Relaxed crystal structures

Hg(SCN)2 (C2/m), relaxed in r2SCAN+D4:
{"group": "C2/m", "cell": {"a": 10.764, "b": 3.989, "c": 6.396, "beta": 94.49}, "sites": [["Hg", "2a", 0, 0, 0], ["C", "4i", 0.2656, 0, 0.2213], ["N", "4i", 0.3629, 0, 0.1519], ["S", "4i", 0.1308, 0, 0.327]]}

HgSCN (C2/m), relaxed in r2SCAN+D4:
{"group": "C2/m", "cell": {"a": 15.464, "b": 3.925, "c": 7.347, "beta": 130.2}, "sites": [["Hg", "4i", 0.1062, 0, 0.1043], ["S", "4i", 0.3174, 0, 0.4148], ["C", "4i", 0.3506, 0, 0.2426], ["N", "4i", 0.3768, 0, 0.1247]]}

CuSCN (R3m), relaxed in r2SCAN+D4:
{"group": "R3m", "cell": {"a": 3.759, "c": 16.359}, "sites": [["Cu", "3a", 0, 0, 0], ["N", "3a", 0, 0, 0.1148], ["C", "3a", 0, 0, 0.1859], ["S", "3a", 0, 0, 0.2874]]}

Hg3(SCN)2 (C2/m), relaxed in r2SCAN+D4:
{"group": "C2/m", "cell": {"a": 20.599, "b": 3.857, "c": 8.172, "beta": 142.72}, "sites": [["Hg", "2a", 0, 0, 0], ["Hg", "4i", 0.1768, 0, 0.1804], ["S", "4i", 0.3729, 0, 0.4861], ["C", "4i", 0.3623, 0, 0.2647], ["N", "4i", 0.3565, 0, 0.1101]]}

Hg2SCN (C2/m), relaxed in r2SCAN+D4:
{"group": "C2/m", "cell": {"a": 25.863, "b": 3.857, "c": 9.782, "beta": 153.02}, "sites": [["Hg", "4i", 0.0824, 0, 0.0988], ["Hg", "4i", 0.2362, 0, 0.2619], ["S", "4i", 0.419, 0, 0.5455], ["C", "4i", 0.3719, 0, 0.2767], ["N", "4i", 0.3395, 0, 0.0871]]}

Cd(SCN)2 (C2/m), relaxed in r2SCAN+D4:
{"group": "C2/m", "cell": {"a": 11.012, "b": 3.985, "c": 6.331, "beta": 106.35}, "sites": [["Cd", "2a", 0, 0, 0], ["N", "4i", 0.854, 0, 0.1834], ["C", "4i", 0.7568, 0, 0.2227], ["S", "4i", 0.6221, 0, 0.2851]]}

Hg2SCN (C2/m), relaxed in r2SCAN+D4:
{"group": "C2/m", "cell": {"a": 26.321, "b": 4.02, "c": 7.708, "beta": 148.03}, "sites": [["Hg", "4i", 0.1845, 0, 0.4302], ["Hg", "4i", 0.0573, 0, -0.1962], ["N", "4i", 0.1997, 0.5, 0.0223], ["C", "4i", 0.3454, 0, 0.2368], ["S", "4i", 0.4138, 0, 0.6057]]}

Hg2SCN (Cm), relaxed in r2SCAN+D4:
{"group": "Cm", "cell": {"a": 26.286, "b": 3.973, "c": 9.676, "beta": 153.76}, "sites": [["Hg", "2a", 0.2093, 0, 0.2126], ["Hg", "2a", 0.0449, 0, 0.0042], ["Hg", "2a", -0.1043, 0, -0.1495], ["Hg", "2a", -0.2536, 0, -0.3028], ["N", "2a", 0.3784, 0, 0.4968], ["C", "2a", 0.3703, 0, 0.3544], ["S", "2a", 0.3652, 0, 0.1766], ["S", "2a", -0.4306, 0, -0.5736], ["C", "2a", -0.3731, 0, -0.2784], ["N", "2a", -0.3348, 0, -0.0733]]}

Hg2SCN (C2/m), relaxed in optB88-vdW:
{"group": "C2/m", "cell": {"a": 26.09, "b": 3.925, "c": 9.835, "beta": 152.83}, "sites": [["Hg", "4i", 0.083, 0, 0.1001], ["Hg", "4i", 0.239, 0, 0.2691], ["S", "4i", 0.4211, 0, 0.549], ["C", "4i", 0.3733, 0, 0.2785], ["N", "4i", 0.3405, 0, 0.088]]}

Hg2SCN (P-1), relaxed in optB88-vdW:
{"group": "P-1", "cell": {"a": 13.208, "b": 3.861, "c": 6.426, "alpha": 75.69, "beta": 45.1, "gamma": 80.61}, "sites": [["Hg", "2i", 0.0679, -0.1134, 0.0939], ["Hg", "2i", 0.2121, -0.2899, 0.2595], ["S", "2i", 0.2993, -0.504, 0.5319], ["C", "2i", 0.4634, -0.3379, 0.2925], ["N", "2i", 0.5818, -0.2307, 0.1234]]}

Hg2SCN (C2/m), relaxed in optB88-vdW:
{"group": "C2/m", "cell": {"a": 12.421, "b": 3.926, "c": 9.838, "beta": 106.57}, "sites": [["Hg", "4i", 0.0831, 0, 0.4342], ["Hg", "4i", 0.239, 0, 0.2911], ["C", "4i", 0.3733, 0, 0.0319], ["N", "4i", 0.3405, 0, 0.907], ["S", "4i", 0.4212, 0, 0.2068]]}

Hg2SCN (P-1), relaxed in r2SCAN+D4:
{"group": "P-1", "cell": {"a": 13.087, "b": 3.8, "c": 6.345, "alpha": 75.21, "beta": 45.51, "gamma": 80.86}, "sites": [["Hg", "2i", 0.067, -0.107, 0.0953], ["Hg", "2i", 0.2127, -0.2788, 0.2551], ["S", "2i", 0.2966, -0.4909, 0.5335], ["C", "2i", 0.4639, -0.3447, 0.2869], ["N", "2i", 0.5843, -0.2494, 0.1126]]}

Hg2SCN (C2/m), relaxed in optB88-vdW:
{"group": "C2/m", "cell": {"a": 27.166, "b": 3.759, "c": 7.83, "beta": 145.61}, "sites": [["Hg", "4i", 0.0476, 0, -0.0083], ["Hg", "4i", 0.1053, 0, -0.1702], ["S", "4i", 0.3025, 0, 0.4659], ["C", "4i", 0.3339, 0, 0.3564], ["N", "4i", 0.3583, 0, 0.2823]]}

Hg2SCN (C2/m), relaxed in r2SCAN+D4:
{"group": "C2/m", "cell": {"a": 26.866, "b": 3.701, "c": 7.729, "beta": 145.56}, "sites": [["Hg", "4i", 0.0455, 0, -0.0156], ["Hg", "4i", 0.105, 0, -0.1692], ["S", "4i", 0.302, 0, 0.461], ["C", "4i", 0.3339, 0, 0.352], ["N", "4i", 0.3584, 0, 0.2774]]}

AgSCN (C2/m), relaxed in r2SCAN+D4:
{"group": "C2/m", "cell": {"a": 11.995, "b": 4.347, "c": 7.949, "beta": 130.94}, "sites": [["Ag", "4i", -0.1521, 0, 0.168], ["N", "4i", 0.0654, 0, 0.2587], ["C", "4i", 0.1668, 0, 0.2689], ["S", "4i", 0.3162, 0, 0.2977]]}
